Relaxed structures: Cmce KO(111) on F-43m GaAs(111)B

3 cells of KO(111) on 8 of GaAs(111)B, with [11-2] along [10-1]; the film is strained by −0.1% and −4.2% in the plane and +2.0% along its normal. The learned potential PET-MAD placed the film on the substrate, for up to three pairs of terminations. DFT then relaxed up to 6 Å on each side of the interface, with the rest of the substrate held and the rest of the film rigid, and the same atoms of each slab alone.

The interface (56 As, 56 Ga, 60 K and 60 O atoms), relaxed in r2SCAN+rVV10:
232
Lattice="7.9899 0 0 0 13.8389 0 0 0 56" pbc="T T F"
Ga 3.992 2.481 7.573
Ga 2.153 5.671 7.569
Ga 5.836 5.673 7.573
Ga 7.987 9.4 7.573
Ga 1.841 12.592 7.573
Ga 6.148 12.59 7.569
As 7.987 0.291 7.656
As 1.741 3.31 7.653
As 6.244 3.308 7.655
As 0 6.915 7.716
As 3.992 7.21 7.656
As 2.249 10.227 7.655
As 5.736 10.229 7.653
As 3.995 13.834 7.716
Ga 0.002 0.004 10.138
Ga 1.993 3.455 10.135
Ga 5.999 3.454 10.138
Ga 3.997 6.924 10.138
Ga 2.004 10.374 10.138
Ga 5.988 10.374 10.135
Ga 3.998 -0.001 10.212
Ga 0.003 6.918 10.212
As 1.993 1.155 11.002
As 6.001 1.155 11.003
As 0.002 4.604 11.002
As 3.996 4.611 10.992
As 2.006 8.074 11.003
As 5.988 8.075 11.002
As 0.001 11.53 10.992
As 3.997 11.524 11.002
Ga 1.998 1.153 13.439
Ga 5.992 1.153 13.439
Ga 0 4.613 13.439
Ga 3.995 4.613 13.439
Ga 1.998 8.073 13.439
Ga 5.992 8.073 13.439
Ga 0 11.532 13.439
Ga 3.995 11.532 13.439
As 0 2.307 14.254
As 3.995 2.307 14.254
As 1.998 5.766 14.254
As 5.992 5.766 14.254
As 0 9.226 14.254
As 3.995 9.226 14.254
As 1.998 12.686 14.254
As 5.992 12.686 14.254
Ga 0 2.307 16.701
Ga 3.995 2.307 16.701
Ga 1.998 5.766 16.701
Ga 5.992 5.766 16.701
Ga 0 9.226 16.701
Ga 3.995 9.226 16.701
Ga 1.998 12.686 16.701
Ga 5.992 12.686 16.701
As 0 0 17.516
As 3.995 0 17.516
As 1.998 3.46 17.516
As 5.992 3.46 17.516
As 0 6.919 17.516
As 3.995 6.919 17.516
As 1.998 10.379 17.516
As 5.992 10.379 17.516
Ga 0 0 19.963
Ga 3.995 0 19.963
Ga 1.998 3.46 19.963
Ga 5.992 3.46 19.963
Ga 0 6.919 19.963
Ga 3.995 6.919 19.963
Ga 1.998 10.379 19.963
Ga 5.992 10.379 19.963
As 1.998 1.153 20.778
As 5.992 1.153 20.778
As 0 4.613 20.778
As 3.995 4.613 20.778
As 1.998 8.073 20.778
As 5.992 8.073 20.778
As 0 11.532 20.778
As 3.995 11.532 20.778
Ga 1.998 1.153 23.224
Ga 5.992 1.153 23.224
Ga 0 4.613 23.224
Ga 3.995 4.613 23.224
Ga 1.998 8.073 23.224
Ga 5.992 8.073 23.224
Ga 0 11.532 23.224
Ga 3.995 11.532 23.224
As 7.987 9.208 23.86
As 0.006 2.295 23.984
As 1.984 5.782 24.028
As 6.001 5.785 24.041
As 4.003 2.322 24.143
As 3.999 9.233 24.084
As 1.99 12.669 24.079
As 5.994 12.67 24.096
Ga 7.964 9.822 26.095
Ga 0.068 2.164 26.397
Ga 2.062 5.8 26.461
Ga 5.901 5.812 26.484
Ga 4.016 9.063 26.552
Ga 1.909 12.81 26.556
Ga 6.008 12.825 26.584
Ga 4.013 2.176 26.667
As 1.933 3.495 27.348
As 6.171 3.487 27.292
As 1.95 10.308 27.394
As 3.965 6.846 27.528
As 6.062 10.318 27.486
As 7.971 0.038 27.602
As 7.976 6.719 27.621
As 3.934 13.757 27.559
Ga 0.104 9.039 28.661
Ga 0.015 4.456 28.777
K 4.598 3.601 30.09
K 5.092 8.207 30.216
K 5.294 12.762 30.247
K 1.682 1.758 30.396
K 1.955 6.817 30.418
O 0.427 9.151 30.516
K 1.789 11.761 30.458
O 0.404 4.582 30.613
O 4.176 1.245 31.046
O 4.172 10.445 31.017
O 4.215 5.847 31.16
O 7.711 3.557 31.441
O 7.716 8.159 31.37
O 7.564 12.732 31.627
O 0.702 13.69 31.807
K 6.561 1.324 32.051
O 3.862 2.229 32.137
K 6.574 5.907 32.079
K 6.524 10.519 32.119
O 3.954 11.405 32.145
O 3.914 6.871 32.206
K 2.844 9.175 32.831
K 2.83 4.468 32.861
K 3.01 13.712 32.926
K 7.887 3.574 34.15
K 7.941 12.867 34.141
K 7.882 8.242 34.159
K 4.431 2.192 34.748
O 6.972 5.941 34.843
K 4.426 6.817 34.777
K 4.459 11.441 34.754
O 6.948 1.324 34.854
O 6.973 10.52 34.876
O 2.251 8.278 35.335
O 2.25 3.666 35.357
O 2.286 12.845 35.412
O 3.48 4.508 35.525
O 3.48 9.121 35.525
O 3.48 13.734 35.525
O 6.754 2.217 36.043
O 6.754 6.83 36.043
O 6.754 11.443 36.043
K 1.304 1.353 36.102
K 1.304 5.966 36.102
K 1.304 10.579 36.102
K 5.822 4.535 36.802
K 5.822 9.148 36.802
K 5.822 13.761 36.802
K 2.775 3.737 37.997
K 2.775 8.351 37.997
K 2.775 12.963 37.997
K 7.299 2.308 38.695
K 7.299 6.921 38.695
K 7.299 11.534 38.695
O 1.847 1.446 38.76
O 1.847 6.059 38.76
O 1.847 10.672 38.76
O 5.124 3.765 39.272
O 5.124 8.379 39.272
O 5.124 12.991 39.272
O 6.341 0.003 39.447
O 6.341 4.616 39.447
O 6.341 9.229 39.447
K 4.164 1.461 40.024
O 1.625 2.325 39.965
K 4.164 6.074 40.024
O 1.625 6.937 39.965
K 4.164 10.687 40.024
O 1.625 11.55 39.965
K 0.693 0.03 40.724
K 0.693 4.643 40.724
K 0.693 9.256 40.724
K 5.635 3.845 41.919
K 5.635 8.458 41.919
K 5.635 13.071 41.919
K 2.17 2.416 42.617
K 2.17 7.029 42.617
K 2.17 11.642 42.617
O 4.708 1.554 42.682
O 4.708 6.167 42.682
O 4.708 10.78 42.682
O 7.985 3.873 43.194
O 7.985 8.486 43.194
O 7.985 13.099 43.194
O 1.211 0.111 43.369
O 1.211 4.724 43.369
O 1.211 9.337 43.369
K 7.029 1.552 43.943
O 4.512 2.455 43.867
K 7.029 6.165 43.943
O 4.512 7.068 43.867
K 7.029 10.778 43.943
O 4.512 11.681 43.867
K 3.553 0.152 44.624
K 3.553 4.765 44.624
K 3.553 9.378 44.624
K 0.55 3.877 45.828
K 0.55 8.49 45.828
K 0.55 13.103 45.828
K 5.018 2.511 46.506
K 5.018 7.124 46.506
K 5.018 11.737 46.506
O 7.568 1.579 46.617
O 7.568 6.191 46.617
O 7.568 10.804 46.617
O 2.873 3.947 47.06
O 2.873 8.56 47.06
O 2.873 13.173 47.06
O 4.077 0.211 47.228
O 4.077 4.824 47.228
O 4.077 9.437 47.228
O 7.36 2.458 47.822
O 7.36 7.072 47.822
O 7.36 11.684 47.822
K 1.946 1.618 47.927
K 1.946 6.231 47.927
K 1.946 10.844 47.927
K 6.406 0.143 48.441
K 6.406 4.756 48.441
K 6.406 9.369 48.441

The strained slab of Cmce KO(111) alone (60 K and 60 O atoms), relaxed in r2SCAN+rVV10:
120
Lattice="7.9899 0 0 0 13.8389 0 0 0 32" pbc="T T F"
K 5.064 3.595 6.915
K 5.064 8.208 6.915
K 5.064 12.821 6.915
K 1.529 2.112 7.45
K 1.529 6.725 7.45
K 1.53 11.338 7.45
O 4.113 1.279 7.558
O 4.113 5.892 7.558
O 4.113 10.505 7.558
O 7.387 3.533 8.123
O 7.387 8.146 8.123
O 7.387 12.759 8.123
O 0.603 4.411 8.281
O 0.603 9.024 8.281
O 0.602 13.637 8.281
O 3.89 2.198 8.728
O 3.891 6.812 8.728
O 3.891 11.425 8.728
K 6.445 1.242 8.864
K 6.445 5.855 8.864
K 6.446 10.468 8.864
K 2.924 4.498 9.541
K 2.924 9.111 9.541
K 2.923 13.724 9.541
K 7.92 3.606 10.734
K 7.92 8.219 10.734
K 7.921 12.832 10.734
K 4.452 2.205 11.416
K 4.452 6.818 11.416
K 4.452 11.431 11.416
O 6.963 1.306 11.503
O 6.963 5.919 11.503
O 6.963 10.532 11.503
O 2.283 3.633 12.006
O 2.283 8.246 12.006
O 2.283 12.859 12.006
O 3.493 4.502 12.167
O 3.493 9.114 12.167
O 3.493 13.727 12.167
K 1.316 1.347 12.744
O 6.766 2.21 12.685
K 1.316 5.96 12.744
O 6.766 6.823 12.685
K 1.316 10.573 12.744
O 6.766 11.436 12.685
K 5.835 4.528 13.444
K 5.835 9.141 13.444
K 5.835 13.754 13.444
K 2.787 3.731 14.639
K 2.787 8.344 14.639
K 2.787 12.957 14.639
K 7.312 2.302 15.338
K 7.312 6.915 15.338
K 7.312 11.528 15.338
O 1.86 1.44 15.402
O 1.86 6.053 15.402
O 1.86 10.665 15.402
O 5.137 3.759 15.914
O 5.137 8.372 15.914
O 5.137 12.985 15.914
O 6.353 4.609 16.089
O 6.353 9.222 16.089
O 6.353 13.835 16.089
O 1.637 2.318 16.607
O 1.637 6.931 16.607
O 1.637 11.544 16.607
K 4.177 1.455 16.666
K 4.177 6.068 16.666
K 4.177 10.681 16.666
K 0.705 0.023 17.366
K 0.705 4.636 17.366
K 0.705 9.249 17.366
K 5.648 3.839 18.561
K 5.648 8.452 18.561
K 5.648 13.065 18.561
O 4.72 1.547 19.325
K 2.183 2.41 19.259
O 4.72 6.16 19.325
K 2.183 7.023 19.259
O 4.72 10.773 19.325
K 2.183 11.636 19.259
O 0.007 3.867 19.836
O 0.007 8.48 19.836
O 0.007 13.093 19.836
O 1.224 0.104 20.011
O 1.224 4.717 20.011
O 1.224 9.33 20.011
O 4.524 2.449 20.509
O 4.524 7.062 20.509
O 4.524 11.675 20.509
K 7.042 1.546 20.585
K 7.042 6.159 20.585
K 7.042 10.772 20.585
K 3.566 0.145 21.266
K 3.566 4.758 21.266
K 3.566 9.371 21.266
K 0.562 3.87 22.471
K 0.562 8.483 22.471
K 0.562 13.096 22.471
K 5.031 2.505 23.148
K 5.031 7.118 23.148
K 5.031 11.73 23.148
O 7.581 1.572 23.259
O 7.581 6.185 23.259
O 7.581 10.798 23.259
O 2.885 3.941 23.702
O 2.885 8.554 23.702
O 2.885 13.167 23.702
O 4.09 0.204 23.87
O 4.09 4.817 23.87
O 4.09 9.43 23.87
O 7.372 2.452 24.464
O 7.372 7.065 24.464
O 7.372 11.678 24.464
K 1.958 1.612 24.569
K 1.958 6.225 24.569
K 1.958 10.838 24.569
K 6.418 0.137 25.083
K 6.418 4.75 25.083
K 6.418 9.363 25.083

The interface (56 As, 56 Ga, 60 K and 60 O atoms), relaxed in r2SCAN+rVV10:
232
Lattice="7.9899 0 0 0 13.8389 0 0 0 57.6" pbc="T T F"
As 5.987 5.761 7.098
As 1.992 12.681 7.098
Ga 5.987 3.704 8.656
Ga 4.208 6.794 8.664
Ga 7.767 6.79 8.666
Ga 1.992 10.624 8.656
Ga 0.213 13.713 8.664
Ga 3.772 13.71 8.666
As 5.984 1.148 9.184
As 1.989 8.068 9.184
Ga 1.994 3.463 9.539
Ga 5.989 10.382 9.539
As 1.994 1.129 9.804
As 4.017 4.624 9.807
As 7.96 4.619 9.804
As 5.988 8.049 9.804
As 0.022 11.543 9.807
As 3.965 11.538 9.804
Ga 5.992 1.155 11.902
Ga 1.997 8.075 11.902
Ga 1.997 1.166 12.225
Ga 0.011 4.606 12.225
Ga 3.985 4.607 12.229
Ga 5.992 8.085 12.225
Ga 4.006 11.526 12.225
Ga 7.98 11.526 12.229
As 0 2.307 12.96
As 3.995 2.307 12.96
As 1.998 5.766 12.96
As 5.992 5.766 12.96
As 0 9.226 12.96
As 3.995 9.226 12.96
As 1.998 12.686 12.96
As 5.992 12.686 12.96
Ga 0 2.307 15.406
Ga 3.995 2.307 15.406
Ga 1.998 5.766 15.406
Ga 5.992 5.766 15.406
Ga 0 9.226 15.406
Ga 3.995 9.226 15.406
Ga 1.998 12.686 15.406
Ga 5.992 12.686 15.406
As 0 0 16.222
As 3.995 0 16.222
As 1.998 3.46 16.222
As 5.992 3.46 16.222
As 0 6.919 16.222
As 3.995 6.919 16.222
As 1.998 10.379 16.222
As 5.992 10.379 16.222
Ga 0 0 18.668
Ga 3.995 0 18.668
Ga 1.998 3.46 18.668
Ga 5.992 3.46 18.668
Ga 0 6.919 18.668
Ga 3.995 6.919 18.668
Ga 1.998 10.379 18.668
Ga 5.992 10.379 18.668
As 1.998 1.153 19.483
As 5.992 1.153 19.483
As 0 4.613 19.483
As 3.995 4.613 19.483
As 1.998 8.073 19.483
As 5.992 8.073 19.483
As 0 11.532 19.483
As 3.995 11.532 19.483
Ga 1.998 1.153 21.93
Ga 5.992 1.153 21.93
Ga 0 4.613 21.93
Ga 3.995 4.613 21.93
Ga 1.998 8.073 21.93
Ga 5.992 8.073 21.93
Ga 0 11.532 21.93
Ga 3.995 11.532 21.93
As 0 2.307 22.745
As 3.995 2.307 22.745
As 1.998 5.766 22.745
As 5.992 5.766 22.745
As 0 9.226 22.745
As 3.995 9.226 22.745
As 1.998 12.686 22.745
As 5.992 12.686 22.745
Ga 3.987 2.313 25.2
Ga 7.981 2.295 25.196
Ga 1.998 5.792 25.199
Ga 5.97 5.778 25.199
Ga 3.996 9.217 25.2
Ga 7.976 9.233 25.2
Ga 1.97 12.697 25.198
Ga 5.989 12.693 25.197
As 7.97 0.003 25.992
As 1.974 3.482 26.008
As 6 3.469 26.024
As 3.989 6.927 26.002
As 7.971 6.915 26.029
As 2.003 10.389 26.012
As 5.973 10.394 26.043
As 3.978 13.829 26.02
Ga 7.931 0.005 28.418
Ga 3.952 0.433 28.42
Ga 5.592 3.23 28.421
Ga 2.373 3.253 28.4
Ga 3.979 6.942 28.432
Ga 7.946 7.375 28.43
Ga 1.594 10.181 28.402
Ga 6.373 10.165 28.451
As 1.875 1.137 29.46
As 6.004 1.112 29.521
As 3.991 4.684 29.493
As 2.024 8.065 29.485
As 0.004 11.625 29.513
As 5.902 8.057 29.555
K 3.325 11.488 31.999
K 3.513 2.271 32.116
K 3.5 6.845 32.186
K 7.94 0.767 32.517
K 7.919 5.436 32.52
K 7.892 9.924 32.503
O 2.476 4.566 33.03
O 2.506 9.187 33.012
O 2.52 13.759 33.022
O 5.804 11.418 33.5
O 5.853 2.189 33.581
O 5.832 6.789 33.587
O 6.992 3.073 33.672
O 6.99 7.65 33.722
O 6.98 12.238 33.668
O 2.288 0.877 34.107
O 2.249 5.499 34.144
O 2.291 10.138 34.109
K 4.828 4.521 34.207
K 4.841 9.151 34.181
K 4.852 13.753 34.173
K 1.299 3.155 34.9
K 1.3 7.8 34.911
K 1.283 12.39 34.895
K 6.299 11.501 36.136
K 6.321 2.281 36.159
K 6.313 6.89 36.166
K 2.837 0.882 36.782
K 2.828 5.496 36.792
K 2.833 10.113 36.787
O 5.341 4.59 36.906
O 5.341 9.209 36.901
O 5.346 13.819 36.902
O 0.666 2.309 37.411
O 0.664 6.926 37.414
O 0.662 11.54 37.406
O 1.869 3.18 37.562
O 1.869 7.793 37.562
O 1.869 12.406 37.562
K 7.683 0.026 38.139
O 5.143 0.889 38.08
K 7.683 4.639 38.139
O 5.143 5.502 38.08
K 7.683 9.252 38.139
O 5.143 10.115 38.08
K 4.211 3.207 38.839
K 4.211 7.82 38.839
K 4.211 12.433 38.839
K 1.164 2.41 40.034
K 1.164 7.023 40.034
K 1.164 11.636 40.034
K 5.688 0.981 40.732
K 5.688 5.594 40.732
K 5.688 10.207 40.732
O 0.236 0.118 40.797
O 0.236 4.731 40.797
O 0.236 9.344 40.797
O 3.513 2.438 41.309
O 3.513 7.051 41.309
O 3.513 11.664 41.309
O 4.73 3.288 41.484
O 4.73 7.901 41.484
O 4.73 12.514 41.484
O 0.014 0.997 42.002
O 0.014 5.61 42.002
O 0.014 10.223 42.002
K 2.554 0.134 42.061
K 2.554 4.747 42.061
K 2.554 9.36 42.061
K 7.072 3.315 42.761
K 7.072 7.928 42.761
K 7.072 12.541 42.761
K 4.024 2.518 43.956
K 4.024 7.131 43.956
K 4.024 11.744 43.956
O 3.097 0.226 44.719
K 0.559 1.089 44.654
O 3.097 4.839 44.719
K 0.559 5.702 44.654
O 3.097 9.452 44.719
K 0.559 10.315 44.654
O 6.374 2.546 45.23
O 6.374 7.159 45.23
O 6.374 11.772 45.23
O 7.59 3.396 45.406
O 7.59 8.009 45.406
O 7.59 12.622 45.406
O 2.901 1.127 45.904
O 2.901 5.74 45.904
O 2.901 10.354 45.904
K 5.418 0.225 45.98
K 5.418 4.838 45.98
K 5.418 9.45 45.98
K 1.942 3.437 46.66
K 1.942 8.05 46.66
K 1.942 12.663 46.66
K 6.929 2.549 47.865
K 6.929 7.162 47.865
K 6.929 11.775 47.865
K 3.408 1.183 48.542
K 3.408 5.796 48.542
K 3.408 10.409 48.542
O 5.957 0.251 48.654
O 5.957 4.864 48.654
O 5.957 9.477 48.654
O 1.262 2.62 49.097
O 1.262 7.233 49.097
O 1.262 11.846 49.097
O 2.466 3.496 49.265
O 2.466 8.109 49.265
O 2.466 12.722 49.265
O 5.749 1.131 49.859
O 5.749 5.744 49.859
O 5.749 10.357 49.859
K 0.335 0.29 49.963
K 0.335 4.903 49.963
K 0.335 9.516 49.963
K 4.795 3.429 50.478
K 4.795 8.041 50.478
K 4.795 12.654 50.478
